Relaxed structures: Fm-3m Pt(110) on Cmmm Ta5B6(010)

6 cells of Pt(110) on 6 of Ta5B6(010), with [1-1-1] along [001]; the film is strained by −2.3% and −3.7% in the plane and +5.7% along its normal. The learned potential PET-MAD placed the film on the substrate, for up to three pairs of terminations. DFT then relaxed up to 6 Å on each side of the interface, with the rest of the substrate held and the rest of the film rigid, and the same atoms of each slab alone.

The interface (B72Pt54Ta60), relaxed in r2SCAN+rVV10:
186
Lattice="0 6.5629 0 -9.42 0 0 0 0 48" pbc="T T F"
B -9.417 1.637 6.722
B -6.277 1.637 6.722
B -3.137 1.637 6.722
B -9.417 4.918 6.722
B -6.277 4.918 6.722
B -3.137 4.918 6.722
Ta -7.847 3.278 7.101
Ta -4.707 3.278 7.101
Ta -1.567 3.278 7.101
Ta -7.847 6.559 7.101
Ta -4.707 6.559 7.101
Ta -1.567 6.559 7.101
Ta -6.279 1.637 9.002
Ta -3.139 1.637 9.002
Ta 0.001 1.637 9.002
Ta -6.279 4.919 9.002
Ta -3.139 4.919 9.002
Ta 0.001 4.919 9.002
B -7.85 3.278 9.681
B -4.71 3.278 9.681
B -1.57 3.278 9.681
B -7.85 6.56 9.681
B -4.71 6.56 9.681
B -1.57 6.56 9.681
B -6.28 3.279 10.761
B -3.14 3.279 10.761
B 0 3.279 10.761
B -6.28 6.56 10.761
B -3.14 6.56 10.761
B 0 6.56 10.761
Ta -7.85 1.639 11.48
Ta -4.71 1.639 11.48
Ta -1.57 1.639 11.48
Ta -7.85 4.92 11.48
Ta -4.71 4.92 11.48
Ta -1.57 4.92 11.48
Ta -6.28 0 13.283
Ta -3.14 0 13.283
Ta 0 0 13.283
Ta -6.28 3.281 13.283
Ta -3.14 3.281 13.283
Ta 0 3.281 13.283
B -7.85 1.641 14.002
B -4.71 1.641 14.002
B -1.57 1.641 14.002
B -7.85 4.922 14.002
B -4.71 4.922 14.002
B -1.57 4.922 14.002
B -6.28 1.641 14.974
B -3.14 1.641 14.974
B 0 1.641 14.974
B -6.28 4.922 14.974
B -3.14 4.922 14.974
B 0 4.922 14.974
Ta -7.85 0 15.87
Ta -4.71 0 15.87
Ta -1.57 0 15.87
Ta -7.85 3.281 15.87
Ta -4.71 3.281 15.87
Ta -1.57 3.281 15.87
B -6.28 1.641 16.765
B -3.14 1.641 16.765
B 0 1.641 16.765
B -6.28 4.922 16.765
B -3.14 4.922 16.765
B 0 4.922 16.765
B -7.85 1.641 17.738
B -4.71 1.641 17.738
B -1.57 1.641 17.738
B -7.85 4.922 17.738
B -4.71 4.922 17.738
B -1.57 4.922 17.738
Ta -6.28 0 18.456
Ta -3.14 0 18.456
Ta 0 0 18.456
Ta -6.28 3.281 18.456
Ta -3.14 3.281 18.456
Ta 0 3.281 18.456
Ta -7.85 1.641 20.261
Ta -4.71 1.641 20.261
Ta -1.57 1.641 20.261
Ta -7.85 4.922 20.261
Ta -4.71 4.922 20.261
Ta -1.57 4.922 20.261
B -6.28 0 20.99
B -3.14 0 20.99
B 0 0 20.99
B -6.28 3.281 20.99
B -3.14 3.281 20.99
B 0 3.281 20.99
B -7.85 0 22.05
B -4.71 0 22.05
B -1.57 0 22.05
B -7.85 3.281 22.05
B -4.71 3.281 22.05
B -1.57 3.281 22.05
Ta -6.28 1.641 22.779
Ta -3.14 1.641 22.779
Ta 0 1.641 22.779
Ta -6.28 4.922 22.779
Ta -3.14 4.922 22.779
Ta 0 4.922 22.779
Ta -4.716 0.004 24.611
Ta -7.843 3.293 24.578
Ta -4.713 3.283 24.602
Ta -1.574 3.279 24.564
Ta -7.841 6.558 24.594
Ta -1.575 6.552 24.565
B -3.14 1.634 25.31
B -0.006 1.625 25.289
B -6.273 1.656 25.327
B -9.411 4.93 25.305
B -3.147 4.917 25.308
B -6.287 4.924 25.371
B -7.86 1.648 26.272
B -1.583 1.622 26.277
B -4.728 4.926 26.349
B -1.564 4.929 26.268
B -4.686 1.646 26.36
B -7.844 4.918 26.388
Ta -0.034 3.258 27.091
Ta -0.013 0.004 27.171
Ta -6.288 0.082 27.203
Ta -6.295 3.258 27.208
Ta -3.095 3.281 27.159
Ta -3.117 6.526 27.162
B -1.53 1.628 27.996
B -7.938 1.69 27.959
B -1.573 4.858 27.959
B -4.62 1.641 28.133
B -4.699 4.972 28.11
B -7.884 4.855 28.161
Pt -2.868 1.323 29.52
Pt -4.592 3.345 29.481
Pt -6.29 5.391 29.515
Pt -8.991 3.6 29.642
Pt -1.267 5.712 29.715
Pt -7.559 1.2 29.809
Pt -3.742 5.593 30.945
Pt -2.099 3.485 31.032
Pt -5.222 1.217 31.086
Pt -0.515 1.345 31.086
Pt -6.799 3.395 31.255
Pt -8.386 5.654 31.263
Pt -2.881 1.252 32.489
Pt -4.41 3.446 32.54
Pt -9.194 3.452 32.622
Pt -5.985 5.627 32.578
Pt -1.365 5.637 32.569
Pt -7.595 1.244 32.669
Pt -0.562 1.243 34.036
Pt -5.2 1.258 34.027
Pt -2.116 3.434 34.035
Pt -3.662 5.633 34.016
Pt -6.783 3.439 34.069
Pt -8.377 5.621 34.085
Pt -7.589 1.249 35.518
Pt -2.879 1.249 35.518
Pt -9.159 3.437 35.518
Pt -4.449 3.437 35.518
Pt -6.019 5.624 35.518
Pt -1.309 5.624 35.518
Pt -5.234 1.249 36.979
Pt -0.524 1.249 36.979
Pt -6.804 3.437 36.979
Pt -2.094 3.437 36.979
Pt -8.374 5.624 36.979
Pt -3.664 5.624 36.979
Pt -7.589 1.25 38.464
Pt -2.879 1.25 38.464
Pt -9.159 3.437 38.464
Pt -4.449 3.437 38.464
Pt -6.019 5.625 38.464
Pt -1.309 5.625 38.464
Pt -5.23 1.251 39.983
Pt -0.52 1.251 39.983
Pt -6.8 3.439 39.983
Pt -2.09 3.439 39.983
Pt -8.37 5.627 39.983
Pt -3.66 5.627 39.983
Pt -7.585 1.251 41.301
Pt -2.875 1.251 41.301
Pt -9.155 3.439 41.301
Pt -4.445 3.439 41.301
Pt -6.015 5.627 41.301
Pt -1.305 5.627 41.301

The strained slab of Fm-3m Pt(110) alone (Pt54), relaxed in r2SCAN+rVV10:
54
Lattice="0 6.5629 0 -9.42 0 0 0 0 25.6" pbc="T T F"
Pt -7.604 1.247 7.09
Pt -2.894 1.247 7.089
Pt -9.174 3.435 7.09
Pt -4.465 3.435 7.089
Pt -6.035 5.623 7.09
Pt -1.324 5.622 7.089
Pt -5.25 1.247 8.391
Pt -0.54 1.247 8.39
Pt -6.82 3.435 8.391
Pt -2.11 3.435 8.39
Pt -8.39 5.623 8.39
Pt -3.679 5.623 8.39
Pt -7.605 1.248 9.909
Pt -2.895 1.248 9.909
Pt -9.175 3.435 9.909
Pt -4.465 3.435 9.909
Pt -6.035 5.623 9.909
Pt -1.325 5.623 9.909
Pt -5.25 1.248 11.343
Pt -0.54 1.247 11.343
Pt -6.82 3.435 11.343
Pt -2.11 3.435 11.342
Pt -8.39 5.623 11.343
Pt -3.68 5.623 11.342
Pt -7.606 1.247 12.803
Pt -2.896 1.247 12.803
Pt -9.175 3.435 12.803
Pt -4.465 3.435 12.803
Pt -6.035 5.622 12.803
Pt -1.325 5.622 12.803
Pt -5.251 1.247 14.264
Pt -0.541 1.247 14.264
Pt -6.821 3.435 14.264
Pt -2.111 3.435 14.264
Pt -8.391 5.623 14.264
Pt -3.681 5.623 14.264
Pt -7.606 1.248 15.75
Pt -2.896 1.248 15.75
Pt -9.176 3.436 15.75
Pt -4.465 3.436 15.75
Pt -6.036 5.623 15.75
Pt -1.325 5.623 15.75
Pt -5.247 1.25 17.268
Pt -0.537 1.25 17.268
Pt -6.817 3.437 17.268
Pt -2.107 3.437 17.268
Pt -8.387 5.625 17.268
Pt -3.677 5.625 17.268
Pt -7.601 1.25 18.586
Pt -2.891 1.25 18.586
Pt -9.171 3.437 18.586
Pt -4.461 3.437 18.586
Pt -6.031 5.625 18.586
Pt -1.321 5.625 18.586

The interface (B72Pt54Ta60), relaxed in r2SCAN+rVV10:
186
Lattice="0 6.5629 0 -9.42 0 0 0 0 48" pbc="T T F"
B -9.415 3.28 6.778
B -6.275 3.28 6.778
B -3.135 3.28 6.778
B -9.415 6.561 6.778
B -6.275 6.561 6.778
B -3.135 6.561 6.778
Ta -7.845 1.639 7.158
Ta -4.705 1.639 7.158
Ta -1.565 1.639 7.158
Ta -7.845 4.921 7.158
Ta -4.705 4.921 7.158
Ta -1.565 4.921 7.158
Ta -9.418 3.281 9.055
Ta -6.278 3.281 9.055
Ta -3.138 3.281 9.055
Ta -9.418 6.562 9.055
Ta -6.278 6.562 9.055
Ta -3.138 6.562 9.055
B -7.849 1.64 9.713
B -4.709 1.64 9.713
B -1.569 1.64 9.713
B -7.849 4.921 9.713
B -4.709 4.921 9.713
B -1.569 4.921 9.713
B -6.28 1.64 10.724
B -3.14 1.64 10.724
B 0 1.64 10.724
B -6.28 4.921 10.724
B -3.14 4.921 10.724
B 0 4.921 10.724
Ta -7.85 0 11.603
Ta -4.71 0 11.603
Ta -1.57 0 11.603
Ta -7.85 3.281 11.603
Ta -4.71 3.281 11.603
Ta -1.57 3.281 11.603
B -6.28 1.641 12.498
B -3.14 1.641 12.498
B 0 1.641 12.498
B -6.28 4.922 12.498
B -3.14 4.922 12.498
B 0 4.922 12.498
B -7.85 1.641 13.471
B -4.71 1.641 13.471
B -1.57 1.641 13.471
B -7.85 4.922 13.471
B -4.71 4.922 13.471
B -1.57 4.922 13.471
Ta -6.28 0 14.189
Ta -3.14 0 14.189
Ta 0 0 14.189
Ta -6.28 3.281 14.189
Ta -3.14 3.281 14.189
Ta 0 3.281 14.189
Ta -7.85 1.641 15.994
Ta -4.71 1.641 15.994
Ta -1.57 1.641 15.994
Ta -7.85 4.922 15.994
Ta -4.71 4.922 15.994
Ta -1.57 4.922 15.994
B -6.28 0 16.723
B -3.14 0 16.723
B 0 0 16.723
B -6.28 3.281 16.723
B -3.14 3.281 16.723
B 0 3.281 16.723
B -7.85 0 17.782
B -4.71 0 17.782
B -1.57 0 17.782
B -7.85 3.281 17.782
B -4.71 3.281 17.782
B -1.57 3.281 17.782
Ta -6.28 1.641 18.512
Ta -3.14 1.641 18.512
Ta 0 1.641 18.512
Ta -6.28 4.922 18.512
Ta -3.14 4.922 18.512
Ta 0 4.922 18.512
Ta -7.85 0 20.317
Ta -4.71 0 20.317
Ta -1.57 0 20.317
Ta -7.85 3.281 20.317
Ta -4.71 3.281 20.317
Ta -1.57 3.281 20.317
B -6.28 1.641 21.035
B -3.14 1.641 21.035
B 0 1.641 21.035
B -6.28 4.922 21.035
B -3.14 4.922 21.035
B 0 4.922 21.035
B -7.85 1.641 22.008
B -4.71 1.641 22.008
B -1.57 1.641 22.008
B -7.85 4.922 22.008
B -4.71 4.922 22.008
B -1.57 4.922 22.008
Ta 0 0 22.903
Ta -6.283 3.28 22.887
Ta -3.138 3.283 22.896
Ta -0.001 3.28 22.896
Ta -6.283 6.561 22.89
Ta -3.137 6.561 22.896
B -7.853 1.622 23.801
B -4.709 1.645 23.795
B -1.568 1.635 23.81
B -7.85 4.934 23.802
B -4.711 4.926 23.793
B -1.569 4.92 23.81
B -9.415 1.637 24.823
B -6.28 1.639 24.788
B -3.143 1.631 24.808
B -6.285 4.924 24.809
B -3.134 4.928 24.801
B -0.003 4.918 24.794
Ta -7.847 3.278 25.447
Ta -1.552 0.008 25.511
Ta -4.693 3.297 25.475
Ta -1.59 3.26 25.502
Ta -7.853 6.557 25.539
Ta -4.722 6.556 25.469
Ta -3.184 1.618 27.343
Ta -6.265 1.68 27.319
Ta -0.023 4.834 27.325
Ta -3.134 4.972 27.337
Ta -9.39 1.653 27.439
Ta -6.283 4.902 27.378
B -7.838 3.276 27.656
B -4.706 0.017 27.771
B -4.716 3.255 27.859
B -1.603 3.286 27.985
B -1.562 6.533 27.951
B -7.829 0.039 28.05
Pt -1.65 1.484 29.549
Pt -3.333 3.484 29.509
Pt -9.363 6.048 29.546
Pt -8.008 3.601 29.608
Pt -4.828 5.699 29.619
Pt -6.512 1.236 29.777
Pt -5.645 3.508 31.048
Pt -0.895 3.657 31.025
Pt -2.427 5.803 30.971
Pt -4.072 1.343 31.056
Pt -8.75 1.476 31.227
Pt -7.225 5.697 31.182
Pt -1.718 1.415 32.499
Pt -3.258 3.59 32.456
Pt -4.83 5.735 32.508
Pt -6.388 1.38 32.627
Pt -7.973 3.601 32.617
Pt -0.163 5.784 32.56
Pt -8.789 1.403 34.037
Pt -4.03 1.399 33.989
Pt -5.592 3.593 34.012
Pt -0.945 3.586 33.997
Pt -7.198 5.774 34.045
Pt -2.503 5.763 33.977
Pt -6.412 1.397 35.482
Pt -1.702 1.397 35.482
Pt -7.982 3.585 35.482
Pt -3.272 3.585 35.482
Pt -4.842 5.772 35.482
Pt -0.132 5.772 35.482
Pt -8.768 1.397 36.943
Pt -4.058 1.397 36.943
Pt -5.628 3.585 36.943
Pt -0.918 3.585 36.943
Pt -7.198 5.773 36.943
Pt -2.488 5.773 36.943
Pt -6.412 1.398 38.428
Pt -1.702 1.398 38.428
Pt -7.982 3.585 38.428
Pt -3.272 3.585 38.428
Pt -4.842 5.773 38.428
Pt -0.133 5.773 38.428
Pt -8.764 1.399 39.947
Pt -4.054 1.399 39.947
Pt -5.624 3.587 39.947
Pt -0.914 3.587 39.947
Pt -7.194 5.775 39.947
Pt -2.484 5.775 39.947
Pt -6.408 1.399 41.265
Pt -1.698 1.399 41.265
Pt -7.978 3.587 41.265
Pt -3.268 3.587 41.265
Pt -4.838 5.775 41.265
Pt -0.128 5.775 41.265

The interface (B72Pt54Ta60), relaxed in r2SCAN+rVV10:
186
Lattice="0 6.5629 0 -9.42 0 0 0 0 48" pbc="T T F"
B -7.849 1.64 6.616
B -4.709 1.64 6.616
B -1.569 1.64 6.616
B -7.849 4.921 6.616
B -4.709 4.921 6.616
B -1.569 4.921 6.616
Ta -6.281 3.278 7.357
Ta -3.141 3.278 7.357
Ta -0.001 3.278 7.357
Ta -6.281 6.559 7.357
Ta -3.141 6.559 7.357
Ta -0.001 6.559 7.357
B -7.852 1.637 8.331
B -4.712 1.637 8.331
B -1.572 1.637 8.331
B -7.852 4.919 8.331
B -4.712 4.919 8.331
B -1.572 4.919 8.331
B -6.283 1.639 9.286
B -3.143 1.639 9.286
B -0.003 1.639 9.286
B -6.283 4.921 9.286
B -3.143 4.921 9.286
B -0.003 4.921 9.286
Ta -7.851 3.28 10.01
Ta -4.711 3.28 10.01
Ta -1.571 3.28 10.01
Ta -7.851 6.561 10.01
Ta -4.711 6.561 10.01
Ta -1.571 6.561 10.01
Ta -6.28 1.641 11.822
Ta -3.14 1.641 11.822
Ta 0 1.641 11.822
Ta -6.28 4.922 11.822
Ta -3.14 4.922 11.822
Ta 0 4.922 11.822
B -7.85 0 12.551
B -4.71 0 12.551
B -1.57 0 12.551
B -7.85 3.281 12.551
B -4.71 3.281 12.551
B -1.57 3.281 12.551
B -6.28 0 13.61
B -3.14 0 13.61
B 0 0 13.61
B -6.28 3.281 13.61
B -3.14 3.281 13.61
B 0 3.281 13.61
Ta -7.85 1.641 14.34
Ta -4.71 1.641 14.34
Ta -1.57 1.641 14.34
Ta -7.85 4.922 14.34
Ta -4.71 4.922 14.34
Ta -1.57 4.922 14.34
Ta -6.28 0 16.145
Ta -3.14 0 16.145
Ta 0 0 16.145
Ta -6.28 3.281 16.145
Ta -3.14 3.281 16.145
Ta 0 3.281 16.145
B -7.85 1.641 16.863
B -4.71 1.641 16.863
B -1.57 1.641 16.863
B -7.85 4.922 16.863
B -4.71 4.922 16.863
B -1.57 4.922 16.863
B -6.28 1.641 17.836
B -3.14 1.641 17.836
B 0 1.641 17.836
B -6.28 4.922 17.836
B -3.14 4.922 17.836
B 0 4.922 17.836
Ta -7.85 0 18.731
Ta -4.71 0 18.731
Ta -1.57 0 18.731
Ta -7.85 3.281 18.731
Ta -4.71 3.281 18.731
Ta -1.57 3.281 18.731
B -6.28 1.641 19.626
B -3.14 1.641 19.626
B 0 1.641 19.626
B -6.28 4.922 19.626
B -3.14 4.922 19.626
B 0 4.922 19.626
B -7.85 1.641 20.599
B -4.71 1.641 20.599
B -1.57 1.641 20.599
B -7.85 4.922 20.599
B -4.71 4.922 20.599
B -1.57 4.922 20.599
Ta -6.28 0 21.318
Ta -3.14 0 21.318
Ta 0 0 21.318
Ta -6.28 3.281 21.318
Ta -3.14 3.281 21.318
Ta 0 3.281 21.318
Ta -7.848 1.64 23.124
Ta -4.714 1.64 23.125
Ta -1.571 1.639 23.116
Ta -7.846 4.923 23.126
Ta -4.71 4.923 23.131
Ta -1.576 4.923 23.118
B 0 0.004 23.839
B -3.142 3.294 23.849
B -0.001 3.283 23.834
B -3.143 6.547 23.848
B -6.281 3.279 23.864
B -6.28 6.56 23.861
B -7.845 3.286 24.938
B -4.713 3.279 24.933
B -1.575 3.284 24.942
B -7.852 6.557 24.946
B -1.571 6.56 24.925
B -4.708 6.559 24.958
Ta -6.296 1.619 25.646
Ta -3.136 1.638 25.588
Ta -9.413 1.663 25.618
Ta -0.013 4.917 25.606
Ta -6.267 4.929 25.65
Ta -3.139 4.914 25.684
Ta -1.555 0.036 27.445
Ta -4.738 3.201 27.461
Ta -7.842 3.331 27.467
Ta -1.575 3.258 27.513
Ta -7.891 6.536 27.485
Ta -4.687 0.021 27.584
B -3.129 1.637 27.797
B -9.416 4.935 27.903
B -0.008 1.612 28.004
B -6.315 1.649 28.132
B -6.276 4.897 28.093
B -3.118 4.967 28.197
Pt -8.048 1.845 29.643
Pt -3.302 1.977 29.743
Pt -4.652 4.427 29.682
Pt -6.365 6.413 29.697
Pt -0.114 4.073 29.753
Pt -1.808 6.171 29.913
Pt -7.145 4.173 31.115
Pt -0.938 1.883 31.184
Pt -5.611 2.034 31.164
Pt -8.79 6.279 31.198
Pt -2.517 4.071 31.322
Pt -4.045 6.417 31.367
Pt -7.975 1.965 32.597
Pt -0.127 4.109 32.649
Pt -6.434 6.354 32.639
Pt -4.877 4.16 32.698
Pt -3.267 1.978 32.756
Pt -1.684 6.32 32.766
Pt -5.66 1.962 34.136
Pt -7.218 4.139 34.117
Pt -8.745 6.337 34.13
Pt -0.887 1.968 34.153
Pt -2.493 4.151 34.186
Pt -4.085 6.341 34.176
Pt -7.987 1.96 35.621
Pt -3.277 1.96 35.621
Pt -4.847 4.147 35.621
Pt -0.137 4.147 35.621
Pt -6.417 6.335 35.621
Pt -1.707 6.335 35.621
Pt -5.632 1.96 37.083
Pt -0.922 1.96 37.083
Pt -7.202 4.148 37.083
Pt -2.492 4.148 37.083
Pt -8.772 6.335 37.083
Pt -4.062 6.335 37.083
Pt -7.987 1.96 38.568
Pt -3.277 1.96 38.568
Pt -4.847 4.148 38.568
Pt -0.137 4.148 38.568
Pt -6.417 6.336 38.568
Pt -1.707 6.336 38.568
Pt -5.628 1.962 40.087
Pt -0.918 1.962 40.087
Pt -7.198 4.15 40.087
Pt -2.488 4.15 40.087
Pt -8.768 6.337 40.087
Pt -4.058 6.337 40.087
Pt -7.983 1.962 41.405
Pt -3.273 1.962 41.405
Pt -4.843 4.15 41.405
Pt -0.133 4.15 41.405
Pt -6.413 6.337 41.405
Pt -1.703 6.337 41.405
